Relaxed point defects in TeSeBe2 (Cmmm)

Each is one defect in a periodic cell, named by the atoms that it adds and removes. Nearby atoms may have rearranged, and its site needn't be the most stable one. Unless it was free, the lattice is the bulk crystal's, which may come from another functional.

As in place of one Se atom (AsBe24Se11Te12, charge +2, atomic moments summing to 0.6 μB), loosely relaxed in r2SCAN+rVV10:
48
Lattice="0 -9.0148 -3.8381 -4.7557 4.5074 -7.6762 9.5115 0 -3.8381" pbc="T T T"
Be 1.469 -4.516 -13.43
As 4.727 -1.803 -13.429
Be 4.757 -6.175 -11.525
Te 2.883 -4.567 -11.514
Te -2.905 -4.504 -11.506
Te 6.57 -4.494 -11.509
Be 4.666 -2.834 -11.461
Be 0.002 -1.691 -11.519
Te 1.854 -0.04 -11.503
Be 4.758 2.882 -11.486
Se -0.055 -6.223 -9.614
Be -1.502 -4.484 -9.579
Be 1.474 -4.527 -9.598
Se 0.012 -2.828 -9.599
Be 3.233 0.023 -9.553
Be 6.206 -0.018 -9.595
Be -3.332 0.102 -9.619
Se 4.744 1.687 -9.599
Se -0.028 2.778 -9.597
Se 4.717 -1.725 -9.538
Be 4.776 -6.202 -7.677
Te 2.929 -4.564 -7.693
Te 6.654 -4.575 -7.654
Be -0.012 -1.682 -7.693
Te -1.919 -0.089 -7.696
Te 1.799 -0.009 -7.654
Be -0.027 1.646 -7.682
Be 4.708 -2.864 -7.624
Se 4.749 -7.341 -5.755
Se -0.026 -6.209 -5.795
Be -1.486 -4.465 -5.757
Be 1.486 -4.522 -5.792
Se 0.018 -2.814 -5.766
Be 3.258 0.025 -5.751
Be 6.241 0 -5.776
Se 4.769 1.686 -5.767
Be 8.058 -4.378 -5.716
Se 4.737 -1.717 -5.725
Be 0.004 -7.344 -3.873
Be 0.008 -1.627 -3.88
Te -1.861 -0.021 -3.864
Be -0.033 1.643 -3.856
Te 2.865 -4.581 -3.834
Be 4.724 -2.867 -3.825
Te 1.839 0.012 -3.848
Te 7.637 -0.02 -3.83
Se -0.004 -2.73 -1.919
Be 3.253 0.007 -1.926

As in place of one Se atom (AsBe48Se23Te24, charge -1), relaxed in r2SCAN+rVV10:
96
Lattice="9.5115 -9.0148 0 -9.5115 -9.0148 0 0 -9.0148 -11.5143" pbc="T T T"
Be -0.006 -25.363 -11.464
Te -2.909 -22.515 -11.513
Te 2.91 -22.527 -11.511
Be 0.006 -19.675 -11.493
Te 1.854 -18.017 -11.513
Be -0.003 -16.385 -11.513
As -0.004 -24.253 -9.595
Be -1.434 -22.596 -9.597
Be 1.435 -22.604 -9.594
Se 0.004 -20.82 -9.595
Se -4.76 -19.723 -9.596
Se 4.751 -19.725 -9.596
Be -6.25 -18.03 -9.597
Be -3.285 -18.027 -9.595
Be 3.288 -18.019 -9.595
Be 6.251 -18.04 -9.595
Se -4.763 -16.33 -9.596
Se 4.775 -16.33 -9.596
Se -0.003 -15.217 -9.596
Be -1.477 -13.512 -9.595
Be 1.479 -13.519 -9.596
Se 0.005 -11.822 -9.596
Be 0.007 -19.676 -7.698
Te -1.851 -18.03 -7.676
Te 1.854 -18.017 -7.677
Be -0.003 -16.385 -7.678
Be -4.771 -15.155 -7.677
Be 4.785 -15.156 -7.678
Te -6.6 -13.513 -7.679
Te -2.907 -13.512 -7.676
Te 2.909 -13.526 -7.677
Te 6.603 -13.5 -7.68
Be -4.775 -11.877 -7.672
Be 4.766 -11.876 -7.671
Be 0.007 -10.649 -7.672
Te -1.85 -9.033 -7.668
Te 1.852 -9.019 -7.669
Be -0.006 -7.333 -7.727
Se 0.008 -20.838 -5.769
Be -3.277 -18.029 -5.755
Be 3.28 -18.019 -5.755
Se -4.756 -16.332 -5.759
Se 4.771 -16.333 -5.759
Se -0.005 -15.218 -5.764
Be -8.032 -13.536 -5.765
Be -1.479 -13.516 -5.758
Be 1.481 -13.525 -5.759
Be 8.035 -13.526 -5.766
Se 0.007 -11.826 -5.751
Se -4.766 -10.71 -5.751
Se 4.754 -10.709 -5.751
Be -3.271 -9.031 -5.762
Be 3.272 -9.019 -5.763
Se -0.004 -6.208 -5.752
Be 0.007 -19.679 -3.85
Te -1.843 -18.033 -3.841
Te 1.845 -18.019 -3.841
Be -0.005 -16.368 -3.834
Be -4.748 -15.169 -3.839
Be 4.763 -15.17 -3.838
Te -6.602 -13.53 -3.836
Te -2.908 -13.515 -3.84
Te 2.91 -13.53 -3.841
Te 6.604 -13.516 -3.837
Be -4.761 -11.877 -3.839
Be 4.751 -11.877 -3.838
Be 0.007 -10.664 -3.827
Te -1.842 -9.017 -3.838
Te 1.845 -9.004 -3.837
Be -0.004 -7.353 -3.843
Se -0.005 -15.222 -1.925
Be -1.477 -13.526 -1.912
Be 1.479 -13.536 -1.911
Se 0.007 -11.823 -1.907
Se -4.754 -10.71 -1.926
Se 4.746 -10.71 -1.926
Be -6.238 -9.021 -1.915
Be -3.276 -9.014 -1.923
Be 3.279 -9.004 -1.922
Be 6.241 -9.03 -1.915
Se -4.755 -7.318 -1.917
Se 4.77 -7.318 -1.918
Se -0.004 -6.202 -1.913
Be -1.478 -4.5 -1.919
Be 1.481 -4.51 -1.918
Se 0.008 -2.81 -1.926
Be -4.745 -11.876 -0.005
Be 4.736 -11.877 -0.006
Te -7.659 -9.018 -0.01
Te -1.852 -9.013 0
Te 7.659 -9.032 -0.008
Be -4.771 -6.139 0
Be 4.784 -6.14 0
Te -2.906 -4.496 -0.001
Te 2.909 -4.51 -0.001
Be 0.006 -1.633 -0.005

As in place of one Se atom (AsBe48Se23Te24, atomic moments summing to 0.6 μB), relaxed in r2SCAN+rVV10:
96
Lattice="9.5115 -9.0148 0 -9.5115 -9.0148 0 0 -9.0148 -11.5143" pbc="T T T"
Te 2.861 -22.558 -11.491
Te -2.869 -22.539 -11.501
Be -4.744 -20.893 -11.512
Be 4.727 -20.897 -11.508
Be -0.005 -16.367 -11.51
Be -4.778 -15.17 -11.507
Be 4.787 -15.17 -11.508
Be 0.005 -10.664 -11.512
As -0.005 -24.319 -9.593
Be -1.377 -22.455 -9.605
Be 1.376 -22.471 -9.582
Se 0.008 -20.732 -9.594
Se -4.748 -19.732 -9.595
Se 4.735 -19.732 -9.593
Be -6.24 -18.033 -9.596
Be -3.276 -18.028 -9.593
Be 3.275 -18.019 -9.595
Be 6.239 -18.045 -9.592
Se -4.762 -16.337 -9.594
Se 4.773 -16.337 -9.595
Se -0.008 -15.204 -9.595
Be -1.495 -13.512 -9.595
Be 1.493 -13.522 -9.593
Se 0.005 -11.83 -9.594
Te -1.852 -18.005 -7.67
Te 1.851 -17.995 -7.671
Be -0.006 -16.364 -7.679
Be -4.777 -15.171 -7.68
Be 4.787 -15.171 -7.681
Te -6.642 -13.538 -7.687
Te -2.93 -13.519 -7.676
Te 2.93 -13.53 -7.673
Te 6.652 -13.535 -7.695
Be -4.781 -11.88 -7.676
Be 4.773 -11.883 -7.681
Be 0.004 -10.666 -7.675
Te -1.848 -9.037 -7.672
Te 1.854 -9.033 -7.671
Be 0.006 -7.368 -7.668
Be 0.004 -19.631 -7.647
Se 0.006 -20.835 -5.755
Be -3.281 -18.025 -5.754
Be 3.282 -18.015 -5.754
Se -4.763 -16.332 -5.756
Se 4.774 -16.33 -5.756
Se -0.007 -15.211 -5.763
Be -1.487 -13.515 -5.761
Be 1.485 -13.524 -5.757
Be 8.043 -13.524 -5.752
Se 0.004 -11.828 -5.757
Se -4.77 -10.713 -5.759
Se 4.766 -10.721 -5.76
Be -3.275 -9.027 -5.754
Be 3.279 -9.024 -5.756
Be -8.04 -13.531 -5.748
Se -0.002 -6.214 -5.732
Be 0.005 -19.677 -3.836
Te -1.85 -18.038 -3.838
Te 1.846 -18.023 -3.839
Be -0.009 -16.381 -3.848
Be -4.751 -15.167 -3.837
Be 4.761 -15.167 -3.837
Te -6.6 -13.524 -3.837
Te -2.912 -13.512 -3.84
Te 2.909 -13.528 -3.835
Te 6.602 -13.516 -3.839
Be -4.762 -11.874 -3.837
Be 4.75 -11.878 -3.838
Be 0.006 -10.663 -3.838
Te -1.846 -9.022 -3.835
Te 1.849 -9.012 -3.836
Be -0.004 -7.367 -3.825
Se -0.012 -15.227 -1.941
Be -1.474 -13.519 -1.927
Be 1.469 -13.534 -1.92
Se 0.006 -11.82 -1.919
Se -4.754 -10.712 -1.915
Se 4.734 -10.721 -1.916
Be -6.238 -9.014 -1.918
Be -3.282 -9.009 -1.92
Be 3.281 -9.002 -1.922
Be 6.231 -9.033 -1.918
Se -4.763 -7.313 -1.918
Se 4.773 -7.317 -1.918
Se -0.006 -6.196 -1.911
Be -1.486 -4.5 -1.917
Be 1.486 -4.51 -1.915
Se 0.006 -2.813 -1.916
Be -0.026 -16.38 -0.006
Be 0.005 -10.617 -0.027
Te -7.667 -9.018 -0.001
Te -1.853 -8.993 -0.003
Te 1.852 -8.983 -0.004
Te 7.656 -9.044 -0.003
Te -2.931 -4.504 0
Te 2.929 -4.515 0.001

As in place of one Se atom (AsBe48Se23Te24, charge +1, atomic moments summing to 1.3 μB), relaxed in r2SCAN+rVV10:
96
Lattice="9.5115 -9.0148 0 -9.5115 -9.0148 0 0 -9.0148 -11.5143" pbc="T T T"
Te -2.884 -22.551 -11.502
Te 2.868 -22.569 -11.497
Be 4.749 -20.894 -11.51
Te -7.662 -18.031 -11.511
Be -0.006 -16.372 -11.508
Be -4.766 -15.185 -11.511
Be 4.765 -15.18 -11.51
Te -2.928 -13.525 -11.51
Te 2.918 -13.529 -11.511
Be -0.001 -10.662 -11.51
As -0.006 -24.335 -9.592
Be -1.436 -22.466 -9.607
Be 1.431 -22.471 -9.58
Se 0.001 -20.776 -9.594
Se -4.75 -19.737 -9.596
Se 4.741 -19.736 -9.592
Be -6.242 -18.038 -9.593
Be -3.27 -18.037 -9.591
Be 3.265 -18.032 -9.594
Be 6.239 -18.041 -9.59
Se -4.758 -16.346 -9.593
Se 4.758 -16.345 -9.596
Se -0.006 -15.21 -9.594
Be -1.496 -13.521 -9.595
Be 1.49 -13.526 -9.589
Se -0.001 -11.829 -9.594
Te -1.849 -18.021 -7.672
Te 1.844 -18.02 -7.672
Be -0.004 -16.372 -7.679
Be -4.766 -15.184 -7.676
Be 4.767 -15.186 -7.677
Te -6.631 -13.544 -7.683
Te -2.926 -13.529 -7.676
Te 2.927 -13.53 -7.676
Te 6.639 -13.549 -7.69
Be -4.759 -11.877 -7.671
Be 4.754 -11.878 -7.677
Be -0.001 -10.664 -7.676
Te -1.848 -9.02 -7.674
Te 1.852 -9.028 -7.669
Be -0.002 -19.658 -7.645
Be 0.008 -7.356 -7.642
Be -3.275 -18.031 -5.754
Be 3.271 -18.031 -5.756
Se -4.759 -16.338 -5.752
Se 4.758 -16.337 -5.751
Se -0.006 -15.214 -5.764
Be -1.492 -13.523 -5.76
Be 1.482 -13.526 -5.761
Se -0.002 -11.831 -5.759
Se -4.764 -10.714 -5.757
Se 4.766 -10.72 -5.757
Be -3.276 -9.019 -5.752
Be 3.276 -9.02 -5.754
Se 0.001 -20.847 -5.747
Be -8.036 -13.531 -5.745
Be 8.033 -13.529 -5.75
Se -0.003 -6.215 -5.722
Be -0.004 -16.388 -3.858
Be -0.003 -19.68 -3.829
Te -1.853 -18.039 -3.838
Te 1.845 -18.034 -3.84
Be -4.757 -15.17 -3.835
Be 4.754 -15.169 -3.836
Te -6.607 -13.525 -3.835
Te -2.912 -13.52 -3.838
Te 2.901 -13.523 -3.836
Te 6.603 -13.52 -3.838
Be -4.761 -11.878 -3.836
Be 4.75 -11.879 -3.835
Be 0 -10.665 -3.842
Te -1.852 -9.023 -3.834
Te 1.848 -9.019 -3.836
Be -0.006 -7.374 -3.813
Se -0.011 -15.231 -1.949
Be -1.483 -13.529 -1.927
Be 1.471 -13.534 -1.923
Se -0.004 -11.833 -1.924
Se -4.756 -10.715 -1.916
Se 4.737 -10.717 -1.914
Be -6.241 -9.017 -1.923
Be -3.277 -9.02 -1.916
Be 3.269 -9.012 -1.919
Be 6.232 -9.021 -1.919
Se -4.76 -7.322 -1.921
Se 4.758 -7.322 -1.918
Se -0.004 -6.199 -1.908
Be -1.489 -4.507 -1.914
Be 1.486 -4.511 -1.912
Se 0 -2.816 -1.912
Be -0.016 -16.371 -0.028
Be -4.762 -11.877 -0.002
Be 0.001 -10.642 -0.028
Te -1.851 -9.009 0
Te 1.845 -9.001 0.001
Te 7.655 -9.03 -0.001
